Relaxed surfaces of AuAlTe2 (I-42d)

Miller indices refer to the conventional cell with roughly a = 6.3 Å, c = 12.1 Å. A slab's termination, or an adsorbate's site, needn't be the most stable one. Unless it was free, the lattice is the bulk crystal's, which may come from another functional.

A (101) slab (6 Al, 6 Au and 12 Te atoms), relaxed in r2SCAN with the first 10 atoms held:
24
Lattice="6.2633 0 0 -3.1316 6.875 0 0 0 30.215" pbc="T T F"
Te 1.566 6.136 11.933
Au 3.132 4.022 12.706
Te 1.481 1.947 13.403
Au 0 6.746 14.1
Te -1.566 4.632 14.872
Al 0 2.596 15.494
Te 4.782 0.52 16.191
Al 3.132 5.32 16.888
Te 1.566 3.283 17.509
Au 3.132 1.169 18.282
Te 1.052 4.739 7.48
Au 2.943 6.334 8.241
Au 2.877 3.465 8.93
Te 1.754 0.763 9.337
Al 0.113 5.459 9.811
Te -1.397 3.412 10.66
Al 0.035 1.25 11.289
Te -1.611 5.887 18.98
Au 0.526 3.798 19.978
Te 4.775 1.922 20.314
Al 3.141 6.675 21.03
Al 2.411 2.495 21.308
Te 1.648 4.849 22.16
Te 1.59 0.657 22.855

A (110) slab (6 Al, 6 Au and 12 Te atoms), relaxed in r2SCAN with the first 8 atoms held:
24
Lattice="7.5547 0 0 -2.362 7.1759 0 0 0 25.4517" pbc="T T F"
Al 3.777 0 11.619
Te 3.801 2.643 11.559
Au -1.181 3.588 11.619
Te -1.087 6.327 11.678
Al 0 0 13.833
Au 2.596 3.588 13.833
Te 2.69 6.327 13.773
Te 0.024 2.643 13.893
Te -1.033 6.287 6.676
Te 3.867 2.979 7.26
Au 3.415 0.36 7.754
Al 6.033 4.221 8.147
Au -2.1 6.567 9.115
Te 0.079 2.548 9.35
Al 2.506 3.555 9.415
Te 2.657 6.208 9.522
Te -1.12 6.208 15.93
Al 6.283 3.555 16.037
Te 3.857 2.548 16.102
Au 1.677 6.567 16.337
Al 2.256 4.221 17.304
Au 7.193 0.36 17.697
Te 0.09 2.979 18.192
Te 2.744 6.287 18.776

A (101) slab (12 Al, 12 Au and 24 Te atoms), relaxed in r2SCAN with the first 22 atoms held:
48
Lattice="6.2633 0 0 0 13.75 0 0 0 30.9873" pbc="T T F"
Te 1.566 6.136 11.933
Te 4.697 13.011 11.933
Au 3.132 4.022 12.706
Au 0 10.897 12.706
Te 1.481 1.947 13.403
Te 4.613 8.822 13.403
Au 0 6.746 14.1
Au 3.132 13.621 14.1
Te 4.697 4.632 14.872
Te 1.566 11.507 14.872
Al 0 2.596 15.494
Al 3.132 9.471 15.494
Te 4.782 0.52 16.191
Te 1.65 7.395 16.191
Al 3.132 5.32 16.888
Al 0 12.195 16.888
Te 1.566 3.283 17.509
Te 4.697 10.158 17.509
Au 3.132 1.169 18.282
Au 0 8.044 18.282
Te 4.613 5.969 18.979
Te 1.481 12.844 18.979
Te 1.238 4.987 7.557
Te 4.152 11.476 7.572
Au 6.146 12.877 8.435
Au 3.043 3.856 8.976
Au 5.805 9.966 9.081
Te 4.635 7.465 9.215
Te 1.743 0.724 9.291
Al 0.11 5.532 9.76
Al 3.166 12.289 9.829
Te 4.934 3.443 10.721
Te 1.682 10.231 10.681
Al 0.045 1.231 11.228
Al 3.167 8.107 11.246
Au 0.419 3.906 19.858
Au 3.386 10.697 19.855
Te 4.73 1.954 20.365
Te 1.634 8.727 20.458
Al 5.229 9.018 20.636
Al 2.265 2.525 21.029
Al 6.124 13.507 20.965
Al 3.071 6.574 21.056
Te 5.277 11.335 22.13
Au 3.035 12.619 22.063
Te 1.54 4.79 22.154
Te 4.735 7.541 22.708
Te 1.422 0.772 22.806

A (100) slab (8 Al, 8 Au and 16 Te atoms), relaxed in r2SCAN with the first 12 atoms held:
32
Lattice="6.2633 0 0 0 12.2407 0 0 0 26.7866" pbc="T T F"
Te 4.697 1.53 11.743
Te 1.481 4.59 11.827
Te 1.65 10.711 11.827
Te 4.697 7.65 11.912
Au 0 0 13.393
Au 3.132 3.06 13.393
Al 0 6.12 13.393
Al 3.132 9.181 13.393
Te 1.566 7.65 14.875
Te 1.566 1.53 15.044
Te 4.782 4.59 14.959
Te 4.613 10.711 14.959
Te 1.294 7.255 8.159
Au 3.131 2.881 8.493
Te 4.96 4.669 8.559
Te 4.572 10.67 8.711
Te 1.202 1.202 8.778
Al 2.935 8.82 9.295
Au 0.561 9.18 9.934
Au 3.239 6.433 9.963
Al 3.122 0.071 10.214
Al 6.198 3.103 10.223
Al 6.253 2.989 16.573
Al 3.066 12.198 16.563
Au 0.108 8.868 16.824
Au 3.693 6.121 16.852
Al 6.067 6.481 17.491
Te 4.333 1.858 18.009
Te 1.44 4.631 18.076
Te 1.828 10.632 18.227
Au 0 0.179 18.293
Te 4.426 8.045 18.628
